Relaxed structures from a DFT study of an adlayer of Cp on Ni/Si-terminated NiSi(010) (axes b < a < c)

They can include metastable forms and reference structures, such as a clean host or a free molecule. Learned potentials proposed many of the starting structures, and made any amorphous part.

A slab (C35H35Ni60Si60), relaxed in rev-vdW-DF2 with the first 48 atoms held:
190
Lattice="15.2252 0 0 -4.7476 11.3801 0 0 0 25" pbc="T T F"
Ni 6.304 1.151 6
Ni 13.917 1.151 6
Ni 0.941 2.584 6
Ni 8.554 2.584 6
Si 3.21 2.788 6
Si 10.822 2.788 6
Si -1.292 3.429 6
Si 6.32 3.429 6
Ni 2.184 4.944 6
Ni 9.797 4.944 6
Ni 4.434 6.378 6
Ni 12.046 6.378 6
Si -0.91 6.582 6
Si 6.702 6.582 6
Si 2.2 7.222 6
Si 9.813 7.222 6
Ni -1.936 8.738 6
Ni 5.677 8.738 6
Ni 0.314 10.171 6
Ni 7.926 10.171 6
Si 2.582 10.375 6
Si 10.195 10.375 6
Si -1.92 11.015 6
Si 5.693 11.015 6
Si 4.785 0.365 7.682
Si 12.397 0.365 7.682
Si 0.283 1.005 7.682
Si 7.895 1.005 7.682
Ni 2.552 1.209 7.682
Ni 10.164 1.209 7.682
Ni 4.801 2.643 7.682
Ni 12.414 2.643 7.682
Si 0.665 4.158 7.682
Si 8.277 4.158 7.682
Si 3.775 4.798 7.682
Si 11.388 4.798 7.682
Ni -1.569 5.003 7.682
Ni 6.044 5.003 7.682
Ni 0.681 6.436 7.682
Ni 8.294 6.436 7.682
Si 4.157 7.952 7.682
Si 11.77 7.952 7.682
Si -0.345 8.592 7.682
Si 7.268 8.592 7.682
Ni 1.924 8.796 7.682
Ni 9.537 8.796 7.682
Ni -3.439 10.229 7.682
Ni 4.174 10.229 7.682
Ni 8.557 2.586 9.309
Si 10.826 2.81 9.339
Si -1.278 3.381 9.3
Si 6.295 3.407 9.349
Ni 2.175 4.933 9.346
Si -0.939 6.628 9.314
Si 2.22 7.209 9.307
Si 10.167 10.338 9.331
Si 2.585 10.424 9.334
Si -1.89 11.006 9.331
Si 5.689 11.008 9.348
Ni 13.906 1.108 9.361
Ni 6.286 1.151 9.399
Ni 0.926 2.55 9.385
Si 3.21 2.764 9.361
Ni 9.797 4.935 9.391
Ni 4.443 6.376 9.395
Ni 12.015 6.377 9.377
Si 6.722 6.565 9.381
Si 9.805 7.23 9.388
Ni -1.952 8.718 9.396
Ni 5.691 8.734 9.384
Ni 0.306 10.162 9.37
Ni 7.918 10.158 9.386
Ni -1.569 5.019 10.915
Ni 1.946 8.835 10.929
Ni -3.418 10.171 10.923
Si 4.732 0.358 11.049
Si 7.952 1.09 11.025
Ni 2.562 1.176 11.028
Ni 10.193 1.245 10.989
Ni 12.446 2.668 11.011
Si 8.236 4.125 11.025
Si 0.568 4.223 10.958
Si 3.797 4.712 10.978
Ni 6.063 4.953 11.03
Ni 0.671 6.494 10.958
Si 4.089 8.041 10.989
Si 7.34 8.6 11.049
Si 12.401 0.398 11.056
Si 0.284 0.863 11.05
Ni 4.736 2.655 11.139
Si 11.432 4.78 11.077
Ni 8.322 6.426 11.089
Si 11.75 7.883 11.141
Si -0.317 8.581 11.088
Ni 4.141 10.299 11.062
Ni 9.583 8.747 11.174
Ni 0.864 2.566 12.345
Ni 4.407 6.348 12.346
Ni 6.266 1.167 12.429
Ni 2.124 4.935 12.369
Ni 9.798 4.799 12.539
Si 6.59 6.668 12.504
Si 2.275 7.17 12.546
Ni 5.647 8.747 12.456
Si -0.953 6.561 12.627
Ni -1.95 8.607 12.642
Ni 0.378 10.142 12.607
Ni 7.939 10.161 12.646
Si -1.842 10.875 12.582
Si 5.747 11.016 12.598
Ni 13.934 1.074 12.7
Ni 8.522 2.591 12.681
Si 10.823 2.722 12.673
Si 3.024 2.879 12.733
Si -1.221 3.373 12.655
Si 6.345 3.382 12.712
Ni 11.977 6.26 12.746
Si 10.274 10.346 12.669
Si 2.583 10.607 12.709
Si 9.762 7.059 12.852
H 1.591 0.927 14.248
C -1.339 4.467 14.213
H 0.711 5.347 14.234
C 1.575 9.405 14.247
C -3.843 10.189 14.234
C 10.876 0.408 14.312
C 11.477 1.849 14.29
H 8.847 4.587 14.344
C -0.351 5.638 14.265
C 2.061 7.964 14.307
C -2.772 11.29 14.27
C 12.969 1.645 14.427
C -2.943 8.974 14.446
C 8.171 3.716 14.451
H 4.389 4.93 14.507
H 7.023 8.273 14.457
C 7.305 10.851 14.512
C 13.244 0.268 14.617
C 6.695 3.952 14.615
C 12.588 5.209 14.562
C 2.806 10.255 14.578
C 3.25 2.957 14.726
H 6.381 4.99 14.74
C 9.158 7.517 14.722
H 11.805 8.023 14.683
H 11.705 4.605 14.796
H 0.643 9.642 14.789
H 4.07 2.24 14.888
H 1.381 7.301 14.854
C 3.432 8.042 14.917
H 9.619 8.511 14.858
H 10.059 0.287 15.036
H 13.541 2.333 15.04
C 3.576 4.391 14.987
C 7.686 7.572 14.954
H -1.039 3.851 15.088
C 3.837 9.32 15.064
H 2.625 11.185 15.127
H 9.379 11.299 15.145
H 11.15 2.441 15.161
C 8.493 2.58 15.217
H 4.036 7.167 15.152
H 7.198 9.973 15.152
H 10.78 10.3 15.166
C -1.848 10.829 15.322
H 9.486 2.211 15.417
C -1.928 9.463 15.373
C -0.835 6.368 15.454
H 4.796 9.626 15.484
C 2.079 2.725 15.628
C -2.172 6.144 15.589
C 6.291 2.993 15.655
H 3.633 0.072 15.835
H 1.604 1.771 15.82
C 9.613 6.554 15.761
C 7.335 2.161 15.947
C 2.69 4.91 15.89
H 10.636 6.224 15.882
C 7.355 6.764 16.014
H -1.293 8.822 15.979
H 5.318 2.977 16.134
H -0.235 7.046 16.06
C 1.775 3.873 16.295
H 2.669 5.933 16.259
H 12.431 6.637 16.337
H 6.354 6.632 16.427
C 8.55 6.125 16.502
H 7.317 1.347 16.672
H 0.978 3.99 17.03
H 8.587 5.4 17.315

A slab (C35H35Ni60Si60), relaxed in rev-vdW-DF2 with the first 48 atoms held:
190
Lattice="15.2252 0 0 -4.7476 11.3801 0 0 0 25" pbc="T T F"
Ni 6.304 1.151 6
Ni 13.917 1.151 6
Ni 0.941 2.584 6
Ni 8.554 2.584 6
Si 3.21 2.788 6
Si 10.822 2.788 6
Si -1.292 3.429 6
Si 6.32 3.429 6
Ni 2.184 4.944 6
Ni 9.797 4.944 6
Ni 4.434 6.378 6
Ni 12.046 6.378 6
Si -0.91 6.582 6
Si 6.702 6.582 6
Si 2.2 7.222 6
Si 9.813 7.222 6
Ni -1.936 8.738 6
Ni 5.677 8.738 6
Ni 0.314 10.171 6
Ni 7.926 10.171 6
Si 2.582 10.375 6
Si 10.195 10.375 6
Si -1.92 11.015 6
Si 5.693 11.015 6
Si 4.785 0.365 7.682
Si 12.397 0.365 7.682
Si 0.283 1.005 7.682
Si 7.895 1.005 7.682
Ni 2.552 1.209 7.682
Ni 10.164 1.209 7.682
Ni 4.801 2.643 7.682
Ni 12.414 2.643 7.682
Si 0.665 4.158 7.682
Si 8.277 4.158 7.682
Si 3.775 4.798 7.682
Si 11.388 4.798 7.682
Ni -1.569 5.003 7.682
Ni 6.044 5.003 7.682
Ni 0.681 6.436 7.682
Ni 8.294 6.436 7.682
Si 4.157 7.952 7.682
Si 11.77 7.952 7.682
Si -0.345 8.592 7.682
Si 7.268 8.592 7.682
Ni 1.924 8.796 7.682
Ni 9.537 8.796 7.682
Ni -3.439 10.229 7.682
Ni 4.174 10.229 7.682
Ni 6.294 1.145 9.335
Ni 0.918 2.576 9.332
Si 3.192 2.795 9.309
Ni 9.771 4.951 9.349
Si -0.991 6.581 9.311
Si 2.261 7.198 9.302
Si 2.544 10.402 9.289
Si -1.889 10.994 9.316
Si 5.737 11.013 9.322
Ni 13.895 1.127 9.396
Ni 8.534 2.604 9.421
Si 10.82 2.791 9.372
Si -1.378 3.406 9.379
Si 6.351 3.455 9.365
Ni 2.189 4.921 9.356
Ni 4.472 6.378 9.355
Ni 11.987 6.385 9.418
Si 6.76 6.571 9.416
Si 9.776 7.216 9.369
Ni -1.959 8.732 9.351
Ni 5.709 8.712 9.4
Ni 0.305 10.134 9.35
Ni 7.926 10.162 9.394
Si 10.215 10.377 9.362
Ni 4.829 2.599 10.934
Si 0.505 4.207 10.931
Ni 0.669 6.465 10.852
Ni 4.188 10.237 10.882
Si 4.815 0.312 11.044
Si 7.857 0.921 11.04
Si 0.376 0.957 10.963
Ni 2.617 1.199 10.965
Ni 10.123 1.211 11.007
Si 3.901 4.747 10.97
Si 4.134 7.977 11.04
Si -0.342 8.568 11.033
Ni 1.954 8.77 10.954
Ni 9.553 8.835 10.998
Si 12.299 0.384 11.069
Si 8.322 4.272 11.112
Si 11.284 4.77 11.079
Ni -1.659 4.953 11.087
Ni 6.109 5.023 11.127
Si 11.782 8.066 11.091
Si 7.28 8.621 11.137
Ni -3.347 10.282 11.07
Ni 12.323 2.679 11.175
Ni 8.301 6.522 11.236
Ni 2.142 4.902 12.231
Ni 13.942 1.116 12.366
Ni 0.894 2.591 12.367
Ni 8.354 2.577 12.466
Si 3.118 2.886 12.489
Ni 4.306 6.356 12.528
Ni 12.006 6.414 12.457
Si -0.959 6.577 12.48
Si 2.128 7.105 12.59
Ni 5.574 8.689 12.639
Si 2.598 10.319 12.584
Si 10.179 10.474 12.626
Si 5.679 10.955 12.623
Ni 6.293 0.968 12.662
Si 10.587 2.807 12.694
Si 6.172 3.284 12.702
Ni 0.37 10.005 12.651
Ni 7.881 10.185 12.679
Si -1.678 11.167 12.736
Si -1.215 3.35 12.762
Ni 9.785 5.009 12.799
Si 6.567 6.63 12.804
Si 9.905 7.32 12.765
Ni -1.863 8.77 12.757
H 8.992 1.027 14.214
C 3.792 2.459 14.2
H 11.977 4.914 14.225
C -0.201 6.691 14.201
C 1.14 7.454 14.227
C 3.609 10.27 14.182
C 9.398 0.012 14.256
C 3.713 0.906 14.346
H 4.353 5.271 14.307
C 9.728 8.457 14.326
C 5.269 2.908 14.4
C 11.021 4.427 14.445
C 0.748 8.907 14.369
C 10.674 9.673 14.371
H 1.004 2.125 14.517
H 7.063 4.972 14.458
C 4.501 9.077 14.499
C 8.39 9.187 14.465
H -3.479 9.476 14.468
C 5.148 0.534 14.579
C 6.003 1.626 14.639
C -1.254 7.69 14.631
C 10.911 2.942 14.659
H -0.199 5.745 14.748
C 6.543 5.929 14.667
H 4.028 8.117 14.7
H 7.497 8.597 14.664
C -0.672 8.968 14.7
H 13.642 2.183 14.83
C -1.022 3.139 14.814
H 11.803 2.38 14.944
H 3.152 2.956 14.942
C 5.082 5.785 14.952
H 1.431 9.479 14.996
H 6.983 1.597 15.12
C 0.425 2.885 15.057
C 9.91 5.048 15.054
H 1.76 7.133 15.087
H -2.184 7.41 15.13
H 2.933 10.449 15.053
H 0.675 10.989 15.063
H 3.083 0.62 15.211
H 5.384 3.618 15.228
H -1.133 9.804 15.224
H 9.845 6.107 15.269
H 9.918 7.881 15.262
C 8.674 10.338 15.299
C 10.023 10.602 15.304
C 5.462 10.976 15.41
C 9.73 2.815 15.538
C 5.409 9.614 15.504
C 9.146 4.031 15.735
H 0.031 0.08 15.773
H 7.922 10.931 15.811
C -1.402 4.054 15.92
C 7.065 6.556 15.903
H 10.84 0.26 15.999
H 9.384 1.887 15.981
C 0.843 3.617 16.132
H 12.82 4.421 16.117
H 8.107 6.799 16.088
C 4.809 6.278 16.196
H 5.993 9.011 16.193
H 8.257 4.22 16.334
H 1.849 3.639 16.552
C -0.297 4.328 16.673
H 3.827 6.313 16.669
C 6.047 6.722 16.797
H -0.27 4.976 17.549
H 6.142 7.129 17.803

A slab (C35H35Ni60Si60), relaxed in rev-vdW-DF2 with the first 48 atoms held:
190
Lattice="15.2252 0 0 -4.7476 11.3801 0 0 0 25" pbc="T T F"
Ni 6.304 1.151 6
Ni 13.917 1.151 6
Ni 0.941 2.584 6
Ni 8.554 2.584 6
Si 3.21 2.788 6
Si 10.822 2.788 6
Si -1.292 3.429 6
Si 6.32 3.429 6
Ni 2.184 4.944 6
Ni 9.797 4.944 6
Ni 4.434 6.378 6
Ni 12.046 6.378 6
Si -0.91 6.582 6
Si 6.702 6.582 6
Si 2.2 7.222 6
Si 9.813 7.222 6
Ni -1.936 8.738 6
Ni 5.677 8.738 6
Ni 0.314 10.171 6
Ni 7.926 10.171 6
Si 2.582 10.375 6
Si 10.195 10.375 6
Si -1.92 11.015 6
Si 5.693 11.015 6
Si 4.785 0.365 7.682
Si 12.397 0.365 7.682
Si 0.283 1.005 7.682
Si 7.895 1.005 7.682
Ni 2.552 1.209 7.682
Ni 10.164 1.209 7.682
Ni 4.801 2.643 7.682
Ni 12.414 2.643 7.682
Si 0.665 4.158 7.682
Si 8.277 4.158 7.682
Si 3.775 4.798 7.682
Si 11.388 4.798 7.682
Ni -1.569 5.003 7.682
Ni 6.044 5.003 7.682
Ni 0.681 6.436 7.682
Ni 8.294 6.436 7.682
Si 4.157 7.952 7.682
Si 11.77 7.952 7.682
Si -0.345 8.592 7.682
Si 7.268 8.592 7.682
Ni 1.924 8.796 7.682
Ni 9.537 8.796 7.682
Ni -3.439 10.229 7.682
Ni 4.174 10.229 7.682
Ni 8.558 2.586 9.309
Si 10.828 2.81 9.341
Si -1.278 3.382 9.3
Ni 2.176 4.934 9.346
Si -0.939 6.631 9.312
Si 2.22 7.21 9.306
Si 10.168 10.341 9.331
Si 2.583 10.423 9.333
Si -1.892 11.008 9.332
Si 5.689 11.005 9.345
Ni 13.906 1.11 9.359
Ni 6.284 1.152 9.398
Ni 0.926 2.55 9.384
Si 3.211 2.764 9.362
Si 6.294 3.409 9.352
Ni 9.798 4.934 9.393
Ni 4.443 6.375 9.394
Ni 12.016 6.378 9.376
Si 6.721 6.561 9.382
Si 9.804 7.229 9.388
Ni -1.953 8.721 9.396
Ni 5.69 8.732 9.382
Ni 0.304 10.162 9.37
Ni 7.919 10.158 9.391
Ni -1.565 5.023 10.913
Ni 1.946 8.836 10.929
Ni -3.421 10.176 10.925
Si 4.729 0.359 11.049
Si 7.95 1.085 11.019
Ni 2.56 1.178 11.03
Ni 10.193 1.24 10.984
Ni 12.449 2.67 11.014
Si 8.234 4.123 11.027
Si 0.57 4.225 10.955
Si 3.799 4.713 10.978
Ni 6.064 4.95 11.04
Ni 0.67 6.497 10.956
Si 4.089 8.038 10.988
Si 7.335 8.591 11.046
Si 12.402 0.404 11.054
Si 0.278 0.867 11.055
Ni 4.738 2.657 11.143
Si 11.438 4.782 11.072
Ni 8.319 6.425 11.091
Si 11.748 7.887 11.14
Si -0.319 8.586 11.089
Ni 4.14 10.296 11.06
Ni 9.581 8.748 11.17
Ni 0.863 2.569 12.345
Ni 4.408 6.347 12.349
Ni 6.266 1.165 12.426
Ni 2.124 4.938 12.366
Ni 9.801 4.802 12.525
Si 6.592 6.664 12.514
Si 2.275 7.172 12.545
Ni 5.645 8.742 12.457
Si -0.954 6.572 12.623
Ni -1.954 8.614 12.641
Ni 0.376 10.145 12.609
Ni 7.941 10.162 12.629
Si -1.845 10.881 12.586
Si 5.749 11.011 12.593
Ni 13.927 1.083 12.712
Ni 8.519 2.583 12.668
Si 10.816 2.723 12.665
Si 3.023 2.883 12.73
Si -1.216 3.383 12.656
Si 6.351 3.376 12.726
Ni 11.979 6.263 12.743
Si 10.269 10.348 12.668
Si 2.583 10.606 12.707
Si 9.762 7.059 12.848
H 1.58 0.933 14.247
C -1.324 4.483 14.21
H 0.719 5.374 14.231
C 1.583 9.407 14.249
C -3.85 10.192 14.235
C 10.89 0.4 14.305
C 11.455 1.855 14.288
C -0.345 5.659 14.261
C 2.069 7.966 14.307
C -2.781 11.295 14.272
C 12.947 1.684 14.443
H 8.888 4.477 14.389
C -2.947 8.98 14.446
C 8.181 3.638 14.51
H 4.408 4.92 14.509
H 7.027 8.289 14.46
C 7.345 10.868 14.494
C 13.26 0.321 14.628
C 6.712 3.921 14.645
C 12.597 5.214 14.56
C 2.816 10.256 14.575
C 3.241 2.962 14.72
C 9.157 7.515 14.715
H 11.803 8.027 14.682
H 11.72 4.602 14.793
H 6.429 4.97 14.759
H 0.652 9.645 14.792
H 4.051 2.235 14.888
H 1.393 7.304 14.86
C 7.685 7.578 14.947
C 3.444 8.043 14.909
H 9.623 8.506 14.858
H 10.088 0.255 15.041
H 13.502 2.396 15.043
C 3.584 4.391 14.985
H 11.098 2.443 15.149
H -1.013 3.869 15.084
H 4.05 7.168 15.139
C 3.849 9.321 15.055
H 7.254 9.989 15.136
H 2.639 11.186 15.127
H 10.768 10.3 15.164
H 9.403 11.373 15.159
C 8.456 2.506 15.297
C -1.859 10.837 15.326
C -0.834 6.387 15.449
C -1.935 9.471 15.377
H 9.432 2.09 15.495
H 4.811 9.625 15.471
C 2.063 2.745 15.618
C -2.171 6.153 15.586
C 6.258 2.983 15.682
C 9.606 6.54 15.746
H 3.62 0.082 15.842
H 1.573 1.797 15.804
C 2.704 4.92 15.888
H 10.627 6.202 15.862
C 7.274 2.124 16.004
C 7.35 6.765 16.002
H -1.3 8.833 15.984
H 5.278 2.999 16.143
H -0.239 7.07 16.053
C 1.774 3.894 16.287
H 2.697 5.942 16.26
H 12.429 6.642 16.333
H 6.348 6.638 16.417
C 8.54 6.113 16.484
H 7.215 1.315 16.733
H 0.976 4.022 17.019
H 8.572 5.381 17.291

A slab (C35H35Ni60Si60), relaxed in rev-vdW-DF2 with the first 48 atoms held:
190
Lattice="15.2252 0 0 -4.7476 11.3801 0 0 0 25" pbc="T T F"
Ni 6.304 1.151 6
Ni 13.917 1.151 6
Ni 0.941 2.584 6
Ni 8.554 2.584 6
Si 3.21 2.788 6
Si 10.822 2.788 6
Si -1.292 3.429 6
Si 6.32 3.429 6
Ni 2.184 4.944 6
Ni 9.797 4.944 6
Ni 4.434 6.378 6
Ni 12.046 6.378 6
Si -0.91 6.582 6
Si 6.702 6.582 6
Si 2.2 7.222 6
Si 9.813 7.222 6
Ni -1.936 8.738 6
Ni 5.677 8.738 6
Ni 0.314 10.171 6
Ni 7.926 10.171 6
Si 2.582 10.375 6
Si 10.195 10.375 6
Si -1.92 11.015 6
Si 5.693 11.015 6
Si 4.785 0.365 7.682
Si 12.397 0.365 7.682
Si 0.283 1.005 7.682
Si 7.895 1.005 7.682
Ni 2.552 1.209 7.682
Ni 10.164 1.209 7.682
Ni 4.801 2.643 7.682
Ni 12.414 2.643 7.682
Si 0.665 4.158 7.682
Si 8.277 4.158 7.682
Si 3.775 4.798 7.682
Si 11.388 4.798 7.682
Ni -1.569 5.003 7.682
Ni 6.044 5.003 7.682
Ni 0.681 6.436 7.682
Ni 8.294 6.436 7.682
Si 4.157 7.952 7.682
Si 11.77 7.952 7.682
Si -0.345 8.592 7.682
Si 7.268 8.592 7.682
Ni 1.924 8.796 7.682
Ni 9.537 8.796 7.682
Ni -3.439 10.229 7.682
Ni 4.174 10.229 7.682
Ni 6.299 1.157 9.327
Ni 0.92 2.581 9.327
Si 3.188 2.805 9.313
Ni 9.771 4.95 9.345
Ni 4.469 6.369 9.341
Si -0.973 6.551 9.329
Si 2.238 7.2 9.331
Ni 0.297 10.135 9.343
Si 2.537 10.372 9.296
Si -1.908 11.005 9.323
Si 5.748 11.006 9.31
Ni 13.897 1.135 9.396
Ni 8.544 2.61 9.411
Si 10.827 2.791 9.366
Si -1.364 3.413 9.383
Si 6.353 3.466 9.367
Ni 2.178 4.925 9.37
Ni 11.992 6.385 9.417
Si 6.755 6.563 9.416
Si 9.774 7.215 9.371
Ni -1.957 8.73 9.365
Ni 5.711 8.7 9.396
Ni 7.928 10.156 9.386
Si 10.207 10.39 9.36
Ni 4.825 2.643 10.941
Ni 0.659 6.441 10.931
Ni 4.212 10.211 10.859
Si 4.762 0.381 10.959
Si 7.908 0.905 10.979
Si 0.366 0.996 10.988
Ni 2.599 1.226 10.985
Ni 10.149 1.207 10.999
Si 0.538 4.173 10.978
Si 3.871 4.786 11.003
Si 4.142 7.94 11.033
Si -0.332 8.52 10.998
Ni 1.961 8.73 11.02
Ni 9.536 8.837 10.996
Si 12.306 0.368 11.062
Si 8.314 4.272 11.107
Si 11.298 4.752 11.064
Ni -1.635 4.949 11.102
Ni 6.09 5.02 11.143
Si 11.758 8.067 11.083
Si 7.267 8.621 11.142
Ni -3.374 10.296 11.056
Ni 12.334 2.669 11.163
Ni 8.287 6.518 11.24
Ni 2.144 4.918 12.31
Ni 13.923 1.104 12.38
Ni 8.38 2.556 12.432
Ni 11.991 6.399 12.428
Ni 0.369 10.101 12.4
Ni 6.31 0.971 12.536
Ni 0.901 2.589 12.482
Si 3.135 2.887 12.541
Si -0.987 6.602 12.523
Si 2.63 10.316 12.528
Ni 4.268 6.381 12.598
Ni 5.558 8.688 12.645
Si 10.162 10.467 12.621
Si 5.664 10.957 12.629
Si 10.608 2.801 12.697
Si -1.23 3.338 12.743
Si 6.205 3.261 12.713
Si 2.07 7.148 12.726
Ni -1.84 8.806 12.678
Ni 7.861 10.181 12.694
Si -1.684 11.132 12.727
Ni 9.79 4.995 12.785
Si 6.545 6.628 12.805
Si 9.904 7.314 12.76
H 8.966 1.024 14.219
C 3.86 2.368 14.221
H 11.966 4.947 14.249
H 4.373 5.131 14.249
C 3.566 10.263 14.169
C 9.358 0.004 14.263
C 3.774 0.809 14.293
C -0.338 6.826 14.274
C 9.721 8.447 14.324
C 5.221 0.398 14.363
C 5.345 2.79 14.424
H 7.076 4.949 14.438
C 10.654 9.674 14.367
C 6.082 1.489 14.532
H 0.977 1.94 14.454
C 11.017 4.441 14.454
C 1.146 7.153 14.518
C 4.457 9.069 14.492
C 8.374 9.161 14.464
H -3.495 9.502 14.469
C -1.093 8.106 14.594
C 10.927 2.953 14.667
C 6.522 5.884 14.656
H 3.984 8.108 14.69
H 7.487 8.562 14.664
H 0.758 10.781 14.693
H 13.646 2.134 14.823
C -0.992 3.071 14.782
C 0.467 2.796 14.928
C 5.057 5.709 14.889
H -0.655 5.994 14.926
H -2.132 7.995 14.937
H 7.064 1.42 15.002
H 11.826 2.406 14.96
H 3.239 2.828 14.999
C 9.885 5.041 15.047
H 1.686 6.307 14.983
H 2.849 10.418 15.009
H 3.233 0.477 15.201
H 5.493 3.453 15.286
H 9.793 6.099 15.257
H 9.918 7.872 15.258
C 8.643 10.318 15.292
C 9.991 10.598 15.296
C 1.077 8.343 15.4
C -0.178 8.875 15.419
C 5.42 10.962 15.415
C 9.743 2.807 15.539
C 5.367 9.599 15.498
C 9.134 4.012 15.724
H -0.01 0.078 15.769
H 7.884 10.902 15.803
C -1.286 4.023 15.873
C 6.992 6.525 15.9
H 10.805 0.239 16.004
H 9.411 1.875 15.982
C 0.96 3.561 15.957
H 1.933 8.731 15.955
H -0.478 9.753 15.994
H 12.954 4.418 16.112
C 4.733 6.211 16.122
H 8.023 6.791 16.115
H 5.953 8.99 16.18
H 1.986 3.58 16.323
H 8.236 4.185 16.315
C -0.126 4.306 16.542
H 3.736 6.23 16.564
C 5.938 6.684 16.758
H -0.029 4.99 17.386
H 5.992 7.107 17.761

A slab (C40H40Ni60Si60), relaxed in rev-vdW-DF2 with the first 48 atoms held:
200
Lattice="15.2252 0 0 -4.7476 11.3801 0 0 0 25" pbc="T T F"
Ni 6.304 1.151 6
Ni 13.917 1.151 6
Ni 0.941 2.584 6
Ni 8.554 2.584 6
Si 3.21 2.788 6
Si 10.822 2.788 6
Si -1.292 3.429 6
Si 6.32 3.429 6
Ni 2.184 4.944 6
Ni 9.797 4.944 6
Ni 4.434 6.378 6
Ni 12.046 6.378 6
Si -0.91 6.582 6
Si 6.702 6.582 6
Si 2.2 7.222 6
Si 9.813 7.222 6
Ni -1.936 8.738 6
Ni 5.677 8.738 6
Ni 0.314 10.171 6
Ni 7.926 10.171 6
Si 2.582 10.375 6
Si 10.195 10.375 6
Si -1.92 11.015 6
Si 5.693 11.015 6
Si 4.785 0.365 7.682
Si 12.397 0.365 7.682
Si 0.283 1.005 7.682
Si 7.895 1.005 7.682
Ni 2.552 1.209 7.682
Ni 10.164 1.209 7.682
Ni 4.801 2.643 7.682
Ni 12.414 2.643 7.682
Si 0.665 4.158 7.682
Si 8.277 4.158 7.682
Si 3.775 4.798 7.682
Si 11.388 4.798 7.682
Ni -1.569 5.003 7.682
Ni 6.044 5.003 7.682
Ni 0.681 6.436 7.682
Ni 8.294 6.436 7.682
Si 4.157 7.952 7.682
Si 11.77 7.952 7.682
Si -0.345 8.592 7.682
Si 7.268 8.592 7.682
Ni 1.924 8.796 7.682
Ni 9.537 8.796 7.682
Ni -3.439 10.229 7.682
Ni 4.174 10.229 7.682
Ni 13.913 1.166 9.338
Si 3.165 2.816 9.312
Si 10.807 2.828 9.318
Si 6.358 3.455 9.346
Ni 9.797 4.965 9.343
Si 6.694 6.575 9.35
Si 2.511 10.364 9.293
Si 10.142 10.39 9.313
Si -1.909 11.006 9.33
Si 5.748 10.965 9.278
Ni 6.284 1.151 9.371
Ni 0.916 2.585 9.407
Ni 8.544 2.594 9.391
Si -1.247 3.476 9.357
Ni 2.174 4.944 9.358
Ni 4.413 6.364 9.391
Ni 12.044 6.388 9.383
Si -0.908 6.564 9.368
Si 2.19 7.216 9.357
Si 9.808 7.241 9.362
Ni -1.948 8.714 9.382
Ni 5.671 8.694 9.375
Ni 0.273 10.133 9.374
Ni 7.913 10.139 9.397
Ni 4.173 10.216 10.845
Ni 10.152 1.15 10.888
Ni 4.811 2.677 10.899
Ni 12.488 2.691 10.948
Ni -3.469 10.262 10.909
Si 4.697 0.42 10.974
Si 12.387 0.436 11.017
Si 7.911 0.889 10.972
Ni 2.543 1.208 11.004
Si 8.263 4.25 11.039
Si 11.455 4.845 11.033
Ni 8.32 6.465 11.042
Si 4.093 7.971 11.034
Si 11.724 8.003 11.047
Si 0.249 0.956 11.07
Si 0.727 4.215 11.087
Si 3.79 4.743 11.079
Ni -1.496 5.005 11.145
Ni 6.069 5.022 11.061
Ni 0.695 6.449 11.072
Si -0.366 8.532 11.092
Si 7.256 8.533 11.085
Ni 1.916 8.764 11.066
Ni 9.543 8.784 11.088
Si 10.675 2.839 12.26
Ni 8.48 2.537 12.365
Ni 6.247 1.066 12.46
Ni 0.952 2.544 12.482
Ni 4.394 6.375 12.511
Ni 12.012 6.409 12.546
Ni 0.238 10.207 12.45
Ni 7.866 10.193 12.46
Si 6.335 3.352 12.619
Ni 9.853 4.859 12.644
Ni -2.059 8.723 12.622
Ni 5.542 8.703 12.589
Si 2.554 10.406 12.569
Si 10.155 10.408 12.647
Si -1.963 10.986 12.644
Si 5.687 10.959 12.581
Ni 13.855 1.084 12.668
Si 3.268 2.718 12.663
Si -1.195 3.347 12.698
Ni 2.263 4.799 12.727
Si -0.932 6.67 12.746
Si 6.67 6.654 12.701
Si 2.209 7.118 12.731
Si 9.814 7.147 12.729
H 11.724 1.721 14.058
C 4.39 2.399 14.219
C -4.011 10.281 14.241
C 3.604 10.306 14.172
C 9.435 0.025 14.255
H 9.07 1.062 14.269
C 5.308 1.18 14.316
H 8.946 4.734 14.279
C 1.818 0.002 14.353
H 1.452 1.04 14.392
C 12.742 1.967 14.367
C 5.436 3.528 14.388
H 1.321 4.895 14.357
C 7.497 7.176 14.41
C -0.1 7.267 14.423
C 1.407 7.65 14.438
H 6.93 8.127 14.42
H -0.664 8.222 14.391
C 4.499 9.088 14.419
H 4.838 0.211 14.516
C 13.253 3.358 14.544
C 9.005 7.558 14.463
H 1.465 8.751 14.464
C -3.116 9.058 14.469
H 12.539 4.185 14.611
H 5.05 4.535 14.576
H 4.004 8.145 14.639
H 9.064 8.655 14.564
H 11.609 8.111 14.67
C 9.867 4.607 14.908
H 11.383 6.157 14.923
C 2.226 4.768 15.007
H 3.78 6.295 14.958
H 2.921 10.427 15.047
C 13.576 1.102 15.081
H 3.743 2.409 15.121
H 10.539 10.388 15.123
H 13.386 0.041 15.227
C 6.367 1.591 15.233
C 6.418 2.954 15.326
C 5.464 9.569 15.41
C 5.556 10.932 15.353
C -0.899 3.223 15.528
C -2.176 9.525 15.493
C -2.093 10.888 15.468
H 9.549 2.535 15.556
C 10.557 5.77 15.572
C 2.955 5.94 15.618
H 7.038 0.9 15.745
C 10.02 3.504 15.71
C 7.232 6.482 15.7
C -0.686 1.896 15.803
H 1.753 2.788 15.81
C -0.359 6.661 15.757
C 9.557 6.936 15.787
C 1.965 7.12 15.795
H 10.995 0.177 15.918
H 7.152 3.54 15.881
C 2.293 3.728 15.899
H -0.316 4.061 15.905
H 6.241 6.112 15.979
H 3.309 0.125 16.084
H -1.35 6.315 16.063
H 6.043 8.928 16.078
H -1.612 8.877 16.166
H 2.494 7.926 16.335
H 10.075 7.71 16.381
H 0.086 1.483 16.451
C 8.318 6.421 16.483
C 0.732 6.658 16.537
C 11.151 5.168 16.807
C 10.84 3.845 16.855
C 3.517 5.388 16.888
C 3.121 4.097 17.031
H 11.781 5.717 17.506
H 8.357 5.978 17.48
H 11.152 3.138 17.625
H 4.163 5.953 17.56
H 0.776 6.29 17.564
H 3.373 3.431 17.856
